Relaxed structures from a DFT study of these cases:
- bis(ethylcyclopentadienyl)ruthenium adsorbed on a full inhibitor layer of dichlorodimethylsilane (bound by SiMe2Cl2 → SiC2H6Cl* + Cl*; 1.7 per nm²) on bare TiN(100)
- the reaction [Cl]* + Ru(EtCp)2 → EtCp* + [Cl]Ru(EtCp) (Ru(EtCp)2 = bis(ethylcyclopentadienyl)ruthenium) at a full inhibitor layer of dichlorodimethylsilane (bound by SiMe2Cl2 → SiC2H6Cl* + Cl*; 1.7 per nm²) on bare TiN(100)
- bis(ethylcyclopentadienyl)ruthenium adsorbed on a full inhibitor layer of dichlorodimethylsilane (bound by SiMe2Cl2 → SiC2H6Cl* + Cl*; 1.7 per nm²), less one molecule per cell, on bare TiN(100)
- the reaction Ru(EtCp)2 → C14H17Ru* + H* (by C-H scission, on the surface's metal atoms; Ru(EtCp)2 = bis(ethylcyclopentadienyl)ruthenium) at a full inhibitor layer of dichlorodimethylsilane (bound by SiMe2Cl2 → SiC2H6Cl* + Cl*; 1.7 per nm²), less one molecule per cell, on bare TiN(100)
- the reaction [Cl]* + Ru(EtCp)2 → EtCp* + [Cl]Ru(EtCp) (Ru(EtCp)2 = bis(ethylcyclopentadienyl)ruthenium) at a full inhibitor layer of dichlorodimethylsilane (bound by SiMe2Cl2 → SiC2H6Cl* + Cl*; 1.7 per nm²), less one molecule per cell, on bare TiN(100)

They can include metastable forms and reference structures, such as a clean host or a free molecule. Learned potentials proposed many of the starting structures, and made any amorphous part.

A slab (C20Cl6H36N80RuSi3Ti80), relaxed in r2SCAN+rVV10 with the first 80 atoms held:
226
Lattice="13.3585 0 0 0 13.3585 0 0 0 30" pbc="T T F"
N 0 0 6
N 6.679 0 6
Ti 4.676 0.668 6
Ti 11.355 0.668 6
N 2.672 1.336 6
N 9.351 1.336 6
Ti 0.668 2.004 6
Ti 7.347 2.004 6
N 5.343 2.672 6
N 12.023 2.672 6
Ti 3.34 3.34 6
Ti 10.019 3.34 6
N 1.336 4.008 6
N 8.015 4.008 6
Ti 6.011 4.676 6
Ti 12.691 4.676 6
N 4.008 5.343 6
N 10.687 5.343 6
Ti 2.004 6.011 6
Ti 8.683 6.011 6
N 0 6.679 6
N 6.679 6.679 6
Ti 4.676 7.347 6
Ti 11.355 7.347 6
N 2.672 8.015 6
N 9.351 8.015 6
Ti 0.668 8.683 6
Ti 7.347 8.683 6
N 5.343 9.351 6
N 12.023 9.351 6
Ti 3.34 10.019 6
Ti 10.019 10.019 6
N 1.336 10.687 6
N 8.015 10.687 6
Ti 6.011 11.355 6
Ti 12.691 11.355 6
N 4.008 12.023 6
N 10.687 12.023 6
Ti 2.004 12.691 6
Ti 8.683 12.691 6
Ti 0 0 8.112
Ti 6.679 0 8.112
N 4.676 0.668 8.112
N 11.355 0.668 8.112
Ti 2.672 1.336 8.112
Ti 9.351 1.336 8.112
N 0.668 2.004 8.112
N 7.347 2.004 8.112
Ti 5.343 2.672 8.112
Ti 12.023 2.672 8.112
N 3.34 3.34 8.112
N 10.019 3.34 8.112
Ti 1.336 4.008 8.112
Ti 8.015 4.008 8.112
N 6.011 4.676 8.112
N 12.691 4.676 8.112
Ti 4.008 5.343 8.112
Ti 10.687 5.343 8.112
N 2.004 6.011 8.112
N 8.683 6.011 8.112
Ti 0 6.679 8.112
Ti 6.679 6.679 8.112
N 4.676 7.347 8.112
N 11.355 7.347 8.112
Ti 2.672 8.015 8.112
Ti 9.351 8.015 8.112
N 0.668 8.683 8.112
N 7.347 8.683 8.112
Ti 5.343 9.351 8.112
Ti 12.023 9.351 8.112
N 3.34 10.019 8.112
N 10.019 10.019 8.112
Ti 1.336 10.687 8.112
Ti 8.015 10.687 8.112
N 6.011 11.355 8.112
N 12.691 11.355 8.112
Ti 4.008 12.023 8.112
Ti 10.687 12.023 8.112
N 2.004 12.691 8.112
N 8.683 12.691 8.112
N 0.001 0.001 10.235
Ti 4.674 0.659 10.219
Ti 11.347 0.683 10.211
N 2.667 1.342 10.236
N 9.347 1.333 10.241
Ti 0.646 2.015 10.212
Ti 7.342 2.005 10.239
N 5.338 2.671 10.235
Ti 3.348 3.35 10.195
Ti 10.036 3.326 10.212
N 1.342 4.003 10.241
N 8.02 4.016 10.244
Ti 5.999 4.673 10.225
Ti 12.699 4.671 10.229
N 4.008 5.341 10.24
N 10.688 5.342 10.235
Ti 2.009 6.009 10.241
Ti 8.69 6.029 10.203
N 6.679 6.682 10.237
N 13.355 6.677 10.242
Ti 4.655 7.336 10.24
Ti 11.345 7.358 10.218
N 2.667 8.021 10.233
Ti 0.673 8.667 10.182
Ti 7.376 8.685 10.215
N 5.349 9.348 10.236
N 12.033 9.346 10.243
Ti 3.336 10.031 10.21
Ti 10.016 10.006 10.229
N 1.328 10.681 10.241
N 8.013 10.691 10.24
Ti 5.995 11.364 10.213
Ti 12.671 11.354 10.236
N 10.683 12.025 10.242
Ti 2.025 12.682 10.207
Ti 8.697 12.684 10.197
N 6.688 13.354 10.235
N 12.021 2.673 10.257
N 9.353 8.013 10.26
N 4.008 12.02 10.256
Ti 6.586 0.009 12.217
Ti 13.336 0.029 12.222
Ti 2.65 1.227 12.218
Ti 9.365 1.431 12.239
Ti 5.441 2.66 12.241
Ti 1.26 4.014 12.233
Ti 8.007 4.04 12.239
Ti 10.684 5.326 12.23
Ti 6.688 6.696 12.231
Ti 2.748 8.003 12.239
Ti 5.328 9.36 12.222
Ti 11.943 9.36 12.237
Ti 7.999 10.588 12.239
Ti 1.351 10.788 12.23
N 4.676 0.675 12.335
N 11.344 0.666 12.313
N 0.683 1.997 12.344
N 9.996 3.35 12.334
Ti 4.041 5.431 12.288
N 8.684 6.004 12.331
Ti 13.333 6.594 12.279
N 11.366 7.339 12.313
N 3.331 10.012 12.331
N 10.022 10.028 12.33
N 6.024 11.347 12.332
Ti 10.796 12.009 12.283
N 1.985 12.694 12.346
N 7.354 2.003 12.384
Ti 12.032 2.667 12.432
N 6.021 4.679 12.366
N 12.689 4.67 12.355
N 2.004 6.008 12.351
N 4.687 7.364 12.392
Ti 9.372 7.982 12.428
N 7.341 8.683 12.354
N 12.707 11.353 12.378
Ti 4.027 11.994 12.414
N 3.332 3.313 12.716
N 8.663 12.695 12.71
N 0.668 8.698 12.753
Si 3.495 3.313 14.436
Si 8.729 12.59 14.437
Si 0.771 8.531 14.471
H 5.941 2.667 14.62
H 3.258 7.944 14.588
Cl 11.908 2.62 14.808
Cl 9.51 8.071 14.785
H 7.922 10.217 14.752
Cl 3.989 12.05 14.831
Cl 0.001 6.596 14.947
Cl 10.735 12.079 14.932
H 4.828 1.294 14.952
H 9.153 1.635 14.97
Cl 3.908 5.337 14.978
C 4.976 2.372 15.057
H 1.082 3.395 15.12
H 9.834 5.103 15.149
H 7.303 6.053 15.072
C 2.515 8.549 15.124
H 6.638 11.422 15.093
H 7.454 1.203 15.247
H 2.895 9.574 15.172
H 11.991 9.551 15.195
C 7.71 11.216 15.161
C 8.481 0.84 15.317
H 1.752 1.781 15.253
H 13.328 10.722 15.287
C 1.987 2.842 15.388
C 13.051 9.676 15.441
C 8.999 4.742 15.732
C 7.657 5.241 15.693
H 5.085 2.601 16.121
H 2.495 8.132 16.136
H 7.982 11.139 16.22
H 8.717 0.693 16.375
H 2.171 3.008 16.454
H 13.156 9.448 16.506
C 9.066 3.738 16.745
C 6.904 4.539 16.687
H 5.86 4.69 16.914
H 9.953 3.179 16.999
H 5.687 7.272 16.982
C 7.769 3.601 17.34
H 8.453 8.514 17.289
H 6.123 8.94 17.35
Ru 8.49 5.635 17.658
C 5.618 8.054 17.742
H 10.827 7.372 17.751
H 6.945 1.723 17.896
H 4.567 8.312 17.883
C 8.65 7.775 18.049
C 9.916 7.162 18.29
C 7.351 2.618 18.388
H 9.28 1.705 18.795
C 7.685 7.203 18.938
H 6.522 3.05 18.959
C 6.243 7.587 19.053
C 8.473 2.207 19.332
C 9.749 6.21 19.341
H 5.684 6.734 19.448
C 8.376 6.235 19.74
H 8.897 3.085 19.822
H 10.523 5.585 19.76
H 6.15 8.386 19.8
H 8.108 1.52 20.097
H 7.928 5.635 20.52

A slab (C20Cl6H36N80RuSi3Ti80), relaxed in r2SCAN+rVV10 with the first 80 atoms held:
226
Lattice="13.3585 0 0 0 13.3585 0 0 0 30" pbc="T T F"
N 0 0 6
N 6.679 0 6
Ti 4.676 0.668 6
Ti 11.355 0.668 6
N 2.672 1.336 6
N 9.351 1.336 6
Ti 0.668 2.004 6
Ti 7.347 2.004 6
N 5.343 2.672 6
N 12.023 2.672 6
Ti 3.34 3.34 6
Ti 10.019 3.34 6
N 1.336 4.008 6
N 8.015 4.008 6
Ti 6.011 4.676 6
Ti 12.691 4.676 6
N 4.008 5.343 6
N 10.687 5.343 6
Ti 2.004 6.011 6
Ti 8.683 6.011 6
N 0 6.679 6
N 6.679 6.679 6
Ti 4.676 7.347 6
Ti 11.355 7.347 6
N 2.672 8.015 6
N 9.351 8.015 6
Ti 0.668 8.683 6
Ti 7.347 8.683 6
N 5.343 9.351 6
N 12.023 9.351 6
Ti 3.34 10.019 6
Ti 10.019 10.019 6
N 1.336 10.687 6
N 8.015 10.687 6
Ti 6.011 11.355 6
Ti 12.691 11.355 6
N 4.008 12.023 6
N 10.687 12.023 6
Ti 2.004 12.691 6
Ti 8.683 12.691 6
Ti 0 0 8.112
Ti 6.679 0 8.112
N 4.676 0.668 8.112
N 11.355 0.668 8.112
Ti 2.672 1.336 8.112
Ti 9.351 1.336 8.112
N 0.668 2.004 8.112
N 7.347 2.004 8.112
Ti 5.343 2.672 8.112
Ti 12.023 2.672 8.112
N 3.34 3.34 8.112
N 10.019 3.34 8.112
Ti 1.336 4.008 8.112
Ti 8.015 4.008 8.112
N 6.011 4.676 8.112
N 12.691 4.676 8.112
Ti 4.008 5.343 8.112
Ti 10.687 5.343 8.112
N 2.004 6.011 8.112
N 8.683 6.011 8.112
Ti 0 6.679 8.112
Ti 6.679 6.679 8.112
N 4.676 7.347 8.112
N 11.355 7.347 8.112
Ti 2.672 8.015 8.112
Ti 9.351 8.015 8.112
N 0.668 8.683 8.112
N 7.347 8.683 8.112
Ti 5.343 9.351 8.112
Ti 12.023 9.351 8.112
N 3.34 10.019 8.112
N 10.019 10.019 8.112
Ti 1.336 10.687 8.112
Ti 8.015 10.687 8.112
N 6.011 11.355 8.112
N 12.691 11.355 8.112
Ti 4.008 12.023 8.112
Ti 10.687 12.023 8.112
N 2.004 12.691 8.112
N 8.683 12.691 8.112
N 0.001 0.001 10.234
Ti 4.673 0.656 10.219
Ti 11.346 0.684 10.208
N 2.666 1.341 10.235
N 9.346 1.334 10.24
Ti 0.646 2.016 10.213
Ti 7.343 2.007 10.24
N 5.337 2.671 10.237
Ti 3.345 3.35 10.195
Ti 10.035 3.328 10.212
N 1.341 4.003 10.241
N 8.019 4.017 10.244
Ti 5.999 4.676 10.227
Ti 12.699 4.671 10.233
N 4.008 5.341 10.24
N 10.688 5.342 10.237
Ti 2.009 6.007 10.244
Ti 8.689 6.029 10.205
N 6.679 6.683 10.238
N 13.356 6.676 10.241
Ti 4.656 7.336 10.239
Ti 11.346 7.356 10.214
N 2.667 8.02 10.234
Ti 0.673 8.666 10.184
Ti 7.376 8.686 10.218
N 5.349 9.348 10.237
N 12.032 9.346 10.241
Ti 3.338 10.031 10.21
Ti 10.016 10.008 10.227
N 1.329 10.68 10.241
N 8.013 10.692 10.24
Ti 5.996 11.363 10.213
Ti 12.671 11.353 10.234
N 10.683 12.026 10.24
Ti 2.025 12.68 10.207
Ti 8.696 12.685 10.2
N 6.687 13.355 10.236
N 12.02 2.673 10.257
N 9.354 8.014 10.259
N 4.008 12.019 10.255
Ti 6.585 0.01 12.22
Ti 13.336 0.028 12.22
Ti 2.651 1.224 12.216
Ti 9.364 1.434 12.239
Ti 5.433 2.659 12.237
Ti 1.255 4.013 12.236
Ti 8.004 4.04 12.244
Ti 10.684 5.326 12.233
Ti 6.684 6.703 12.234
Ti 2.747 8.001 12.24
Ti 5.331 9.358 12.226
Ti 11.943 9.362 12.235
Ti 7.999 10.592 12.241
Ti 1.351 10.786 12.23
N 4.675 0.673 12.34
N 11.343 0.664 12.302
N 0.682 1.994 12.343
N 9.994 3.352 12.334
Ti 4.043 5.428 12.289
N 8.686 6.011 12.328
Ti 13.331 6.595 12.28
N 11.37 7.338 12.299
N 3.33 10.008 12.329
N 10.022 10.033 12.325
N 6.027 11.347 12.331
Ti 10.796 12.01 12.281
N 1.986 12.692 12.347
N 7.348 2.005 12.387
Ti 12.028 2.662 12.431
N 6.021 4.679 12.373
N 12.686 4.668 12.363
N 2.004 6.006 12.358
N 4.685 7.363 12.383
Ti 9.376 7.986 12.418
N 7.346 8.684 12.361
N 12.707 11.354 12.376
Ti 4.028 11.989 12.412
N 3.331 3.309 12.713
N 8.668 12.704 12.705
N 0.664 8.698 12.753
Si 3.403 3.331 14.438
Si 8.744 12.617 14.433
Si 0.76 8.539 14.473
H 3.211 7.868 14.592
H 5.728 2.385 14.699
H 8.223 5.759 14.737
H 8.012 10.242 14.713
Cl 11.873 2.549 14.799
Cl 9.651 8.09 14.778
Cl 3.996 11.977 14.831
Cl 13.328 6.612 14.95
Cl 10.752 12.112 14.927
H 4.464 1.185 15.047
H 9.136 1.676 14.989
H 0.994 3.746 14.989
Cl 3.97 5.318 14.977
C 4.733 2.241 15.142
C 2.503 8.519 15.119
H 2.919 9.531 15.136
C 7.751 11.221 15.142
H 6.673 11.384 15.058
H 7.443 1.207 15.241
H 1.423 2.065 15.217
H 5.339 8.55 15.181
H 12.005 9.612 15.193
C 8.476 0.862 15.316
C 1.801 3.085 15.32
H 6.227 7.008 15.258
H 0.015 10.746 15.287
C 13.067 9.708 15.44
C 8.334 5.018 15.513
H 7.065 8.515 15.58
C 6.118 7.997 15.715
H 6.256 4.28 15.855
H 10.518 5.16 15.957
C 7.297 4.245 16.123
H 2.481 8.131 16.142
H 4.853 2.472 16.205
C 9.558 4.723 16.185
H 8.006 11.123 16.203
H 8.702 0.707 16.375
H 1.952 3.288 16.385
H 13.167 9.476 16.505
C 7.891 3.47 17.168
C 9.295 3.755 17.204
C 5.765 7.858 17.193
H 4.89 7.21 17.31
H 8.686 8.42 17.286
H 12.066 4.178 17.458
H 10.632 2.163 17.568
Ru 8.132 5.58 17.611
H 5.473 8.842 17.582
H 7.38 2.769 17.812
C 6.881 7.321 18.035
C 8.253 7.728 17.992
C 10.305 3.08 18.075
C 11.53 3.934 18.377
H 11.236 4.868 18.86
H 9.82 2.77 19.006
H 12.22 3.403 19.034
C 8.965 7.035 19.015
C 6.758 6.371 19.101
H 10.016 7.139 19.233
H 5.84 5.89 19.405
C 8.041 6.191 19.702
H 8.267 5.548 20.538

A slab (C6Cl6H18N80Si3Ti80), relaxed in r2SCAN+rVV10 with the first 80 atoms held:
193
Lattice="13.3585 0 0 0 13.3585 0 0 0 25" pbc="T T F"
N 0 0 6
N 6.679 0 6
Ti 4.676 0.668 6
Ti 11.355 0.668 6
N 2.672 1.336 6
N 9.351 1.336 6
Ti 0.668 2.004 6
Ti 7.347 2.004 6
N 5.343 2.672 6
N 12.023 2.672 6
Ti 3.34 3.34 6
Ti 10.019 3.34 6
N 1.336 4.008 6
N 8.015 4.008 6
Ti 6.011 4.676 6
Ti 12.691 4.676 6
N 4.008 5.343 6
N 10.687 5.343 6
Ti 2.004 6.011 6
Ti 8.683 6.011 6
N 0 6.679 6
N 6.679 6.679 6
Ti 4.676 7.347 6
Ti 11.355 7.347 6
N 2.672 8.015 6
N 9.351 8.015 6
Ti 0.668 8.683 6
Ti 7.347 8.683 6
N 5.343 9.351 6
N 12.023 9.351 6
Ti 3.34 10.019 6
Ti 10.019 10.019 6
N 1.336 10.687 6
N 8.015 10.687 6
Ti 6.011 11.355 6
Ti 12.691 11.355 6
N 4.008 12.023 6
N 10.687 12.023 6
Ti 2.004 12.691 6
Ti 8.683 12.691 6
Ti 0 0 8.112
Ti 6.679 0 8.112
N 4.676 0.668 8.112
N 11.355 0.668 8.112
Ti 2.672 1.336 8.112
Ti 9.351 1.336 8.112
N 0.668 2.004 8.112
N 7.347 2.004 8.112
Ti 5.343 2.672 8.112
Ti 12.023 2.672 8.112
N 3.34 3.34 8.112
N 10.019 3.34 8.112
Ti 1.336 4.008 8.112
Ti 8.015 4.008 8.112
N 6.011 4.676 8.112
N 12.691 4.676 8.112
Ti 4.008 5.343 8.112
Ti 10.687 5.343 8.112
N 2.004 6.011 8.112
N 8.683 6.011 8.112
Ti 0 6.679 8.112
Ti 6.679 6.679 8.112
N 4.676 7.347 8.112
N 11.355 7.347 8.112
Ti 2.672 8.015 8.112
Ti 9.351 8.015 8.112
N 0.668 8.683 8.112
N 7.347 8.683 8.112
Ti 5.343 9.351 8.112
Ti 12.023 9.351 8.112
N 3.34 10.019 8.112
N 10.019 10.019 8.112
Ti 1.336 10.687 8.112
Ti 8.015 10.687 8.112
N 6.011 11.355 8.112
N 12.691 11.355 8.112
Ti 4.008 12.023 8.112
Ti 10.687 12.023 8.112
N 2.004 12.691 8.112
N 8.683 12.691 8.112
N 0.001 0.001 10.236
Ti 4.674 0.658 10.22
Ti 11.348 0.681 10.21
N 2.667 1.343 10.238
N 9.347 1.332 10.239
Ti 0.646 2.015 10.213
Ti 7.341 2 10.235
N 5.337 2.671 10.234
Ti 10.042 3.325 10.208
Ti 3.347 3.351 10.19
N 1.342 4.003 10.241
N 8.02 4.017 10.234
Ti 5.994 4.676 10.221
Ti 12.698 4.672 10.229
N 4.007 5.342 10.239
N 10.688 5.343 10.237
Ti 2.01 6.008 10.242
Ti 8.693 6.035 10.2
N 6.68 6.683 10.237
N 13.355 6.676 10.241
Ti 4.655 7.336 10.239
Ti 11.344 7.358 10.221
N 2.668 8.022 10.233
Ti 0.671 8.667 10.188
Ti 7.378 8.687 10.216
N 5.349 9.349 10.236
N 12.031 9.346 10.245
Ti 3.337 10.035 10.209
Ti 10.016 10.003 10.237
N 1.328 10.682 10.241
N 8.014 10.691 10.243
Ti 5.997 11.365 10.214
Ti 12.669 11.353 10.238
N 10.682 12.024 10.245
Ti 2.024 12.684 10.207
Ti 8.697 12.681 10.191
N 6.688 13.353 10.236
N 12.022 2.672 10.258
N 9.354 8.013 10.264
N 4.008 12.022 10.256
Ti 6.588 0.01 12.219
Ti 13.337 0.03 12.222
Ti 2.652 1.231 12.223
Ti 9.367 1.429 12.236
Ti 5.438 2.659 12.235
Ti 1.262 4.012 12.235
Ti 8.006 4.036 12.213
Ti 10.684 5.327 12.235
Ti 6.689 6.698 12.232
Ti 2.747 8.005 12.237
Ti 5.327 9.361 12.221
Ti 11.941 9.359 12.241
Ti 7.999 10.589 12.247
Ti 1.353 10.789 12.229
N 4.678 0.679 12.336
N 11.344 0.665 12.31
N 0.683 1.997 12.347
N 9.992 3.35 12.33
Ti 4.042 5.433 12.289
N 8.68 5.995 12.325
Ti 13.335 6.593 12.279
N 11.363 7.339 12.323
N 7.339 8.684 12.349
N 3.332 10.014 12.332
N 6.025 11.348 12.332
Ti 10.794 12.01 12.288
N 1.986 12.696 12.344
N 7.354 2.005 12.381
Ti 12.03 2.666 12.436
N 6.025 4.679 12.364
N 12.691 4.669 12.353
N 2.006 6.007 12.354
N 4.687 7.366 12.388
Ti 9.366 7.975 12.448
N 10.019 10.022 12.351
N 12.707 11.354 12.377
Ti 4.028 11.997 12.414
N 3.339 3.316 12.728
N 0.67 8.696 12.743
N 8.664 12.705 12.726
Si 3.505 3.343 14.448
Si 0.748 8.531 14.465
Si 8.732 12.597 14.452
H 5.933 2.655 14.606
H 3.231 7.985 14.625
H 7.95 10.214 14.728
Cl 11.881 2.631 14.803
Cl 9.396 7.937 14.814
Cl 3.992 12.07 14.827
Cl 0.019 6.582 14.934
Cl 10.743 12.105 14.937
H 4.826 1.32 15.045
H 9.161 1.63 15.029
Cl 3.983 5.358 14.972
C 4.979 2.402 15.092
H 1.099 3.51 15.101
C 2.48 8.597 15.141
H 11.922 9.508 15.122
H 6.653 11.399 15.084
H 2.845 9.628 15.158
C 7.727 11.204 15.154
H 7.446 1.199 15.252
H 1.706 1.873 15.262
H 13.237 10.698 15.274
C 8.471 0.84 15.351
C 1.977 2.925 15.391
C 12.972 9.646 15.405
H 5.117 2.69 16.139
H 2.457 8.215 16.166
H 7.991 11.099 16.211
H 8.675 0.674 16.413
H 2.146 3.1 16.457
H 13.038 9.405 16.469

A slab (C6Cl6H18N80Si3Ti80), relaxed in r2SCAN+rVV10 with the first 80 atoms held:
193
Lattice="13.3585 0 0 0 13.3585 0 0 0 25" pbc="T T F"
N 0 0 6
N 6.679 0 6
Ti 4.676 0.668 6
Ti 11.355 0.668 6
N 2.672 1.336 6
N 9.351 1.336 6
Ti 0.668 2.004 6
Ti 7.347 2.004 6
N 5.343 2.672 6
N 12.023 2.672 6
Ti 3.34 3.34 6
Ti 10.019 3.34 6
N 1.336 4.008 6
N 8.015 4.008 6
Ti 6.011 4.676 6
Ti 12.691 4.676 6
N 4.008 5.343 6
N 10.687 5.343 6
Ti 2.004 6.011 6
Ti 8.683 6.011 6
N 0 6.679 6
N 6.679 6.679 6
Ti 4.676 7.347 6
Ti 11.355 7.347 6
N 2.672 8.015 6
N 9.351 8.015 6
Ti 0.668 8.683 6
Ti 7.347 8.683 6
N 5.343 9.351 6
N 12.023 9.351 6
Ti 3.34 10.019 6
Ti 10.019 10.019 6
N 1.336 10.687 6
N 8.015 10.687 6
Ti 6.011 11.355 6
Ti 12.691 11.355 6
N 4.008 12.023 6
N 10.687 12.023 6
Ti 2.004 12.691 6
Ti 8.683 12.691 6
Ti 0 0 8.112
Ti 6.679 0 8.112
N 4.676 0.668 8.112
N 11.355 0.668 8.112
Ti 2.672 1.336 8.112
Ti 9.351 1.336 8.112
N 0.668 2.004 8.112
N 7.347 2.004 8.112
Ti 5.343 2.672 8.112
Ti 12.023 2.672 8.112
N 3.34 3.34 8.112
N 10.019 3.34 8.112
Ti 1.336 4.008 8.112
Ti 8.015 4.008 8.112
N 6.011 4.676 8.112
N 12.691 4.676 8.112
Ti 4.008 5.343 8.112
Ti 10.687 5.343 8.112
N 2.004 6.011 8.112
N 8.683 6.011 8.112
Ti 0 6.679 8.112
Ti 6.679 6.679 8.112
N 4.676 7.347 8.112
N 11.355 7.347 8.112
Ti 2.672 8.015 8.112
Ti 9.351 8.015 8.112
N 0.668 8.683 8.112
N 7.347 8.683 8.112
Ti 5.343 9.351 8.112
Ti 12.023 9.351 8.112
N 3.34 10.019 8.112
N 10.019 10.019 8.112
Ti 1.336 10.687 8.112
Ti 8.015 10.687 8.112
N 6.011 11.355 8.112
N 12.691 11.355 8.112
Ti 4.008 12.023 8.112
Ti 10.687 12.023 8.112
N 2.004 12.691 8.112
N 8.683 12.691 8.112
N 0.001 0.002 10.237
Ti 4.673 0.66 10.22
Ti 11.348 0.682 10.211
N 2.667 1.343 10.238
N 9.347 1.332 10.24
Ti 0.646 2.017 10.213
Ti 7.341 2.001 10.235
N 5.337 2.671 10.233
Ti 3.348 3.349 10.183
Ti 10.04 3.325 10.208
N 1.343 4.003 10.243
N 8.02 4.016 10.235
Ti 5.994 4.675 10.223
Ti 12.698 4.673 10.228
N 4.007 5.341 10.241
N 10.688 5.342 10.237
Ti 2.01 6.009 10.243
Ti 8.693 6.034 10.2
N 6.679 6.683 10.236
N 13.355 6.677 10.242
Ti 4.656 7.336 10.24
Ti 11.344 7.357 10.223
N 2.668 8.022 10.234
Ti 0.672 8.668 10.181
Ti 7.377 8.687 10.214
N 5.349 9.349 10.236
N 12.032 9.345 10.246
Ti 3.337 10.034 10.209
Ti 10.016 10.004 10.238
N 1.328 10.683 10.242
N 8.014 10.692 10.244
Ti 5.996 11.364 10.214
Ti 12.669 11.353 10.238
N 10.682 12.024 10.245
Ti 2.025 12.684 10.207
Ti 8.698 12.682 10.184
N 6.688 13.353 10.236
N 12.022 2.673 10.257
N 9.353 8.014 10.264
N 4.008 12.022 10.256
Ti 6.588 0.009 12.219
Ti 13.336 0.03 12.223
Ti 2.652 1.231 12.222
Ti 9.366 1.429 12.236
Ti 5.439 2.66 12.238
Ti 1.263 4.013 12.235
Ti 8.006 4.035 12.213
Ti 10.684 5.326 12.234
Ti 6.687 6.698 12.232
Ti 2.747 8.005 12.238
Ti 5.327 9.361 12.222
Ti 11.941 9.359 12.243
Ti 8 10.589 12.246
Ti 1.352 10.789 12.23
N 4.678 0.678 12.337
N 11.344 0.666 12.313
N 0.683 1.997 12.346
N 9.993 3.349 12.333
Ti 4.04 5.433 12.29
N 8.681 5.995 12.324
Ti 13.336 6.592 12.28
N 11.363 7.34 12.324
N 7.339 8.685 12.348
N 3.332 10.014 12.332
N 6.025 11.348 12.333
Ti 10.794 12.009 12.289
N 1.986 12.696 12.345
N 7.354 2.005 12.38
Ti 12.032 2.667 12.436
N 6.024 4.679 12.368
N 12.691 4.67 12.35
N 2.006 6.008 12.352
N 4.687 7.366 12.39
Ti 9.366 7.977 12.449
N 10.02 10.022 12.352
N 12.707 11.354 12.379
Ti 4.028 11.997 12.415
N 3.336 3.314 12.737
N 0.67 8.697 12.748
N 8.663 12.704 12.73
Si 3.521 3.325 14.453
Si 0.748 8.529 14.469
Si 8.736 12.61 14.457
H 5.978 2.701 14.577
H 3.224 7.967 14.626
Cl 11.897 2.65 14.804
Cl 9.389 7.942 14.813
H 7.953 10.237 14.761
Cl 3.989 12.076 14.828
Cl 0.02 6.579 14.934
Cl 10.744 12.102 14.938
H 4.901 1.346 15.036
H 9.184 1.648 15.001
Cl 3.939 5.35 14.984
C 5.035 2.431 15.072
C 2.481 8.588 15.143
H 11.921 9.505 15.121
H 6.649 11.423 15.087
H 7.47 1.229 15.248
H 1.112 3.349 15.152
H 2.857 9.616 15.156
C 7.723 11.231 15.173
C 8.494 0.865 15.34
H 1.83 1.753 15.286
H 13.236 10.695 15.276
C 2.032 2.822 15.42
C 12.97 9.643 15.407
H 5.177 2.728 16.116
H 2.458 8.208 16.168
H 7.973 11.143 16.235
H 8.711 0.711 16.401
H 2.215 2.993 16.484
H 13.032 9.403 16.472
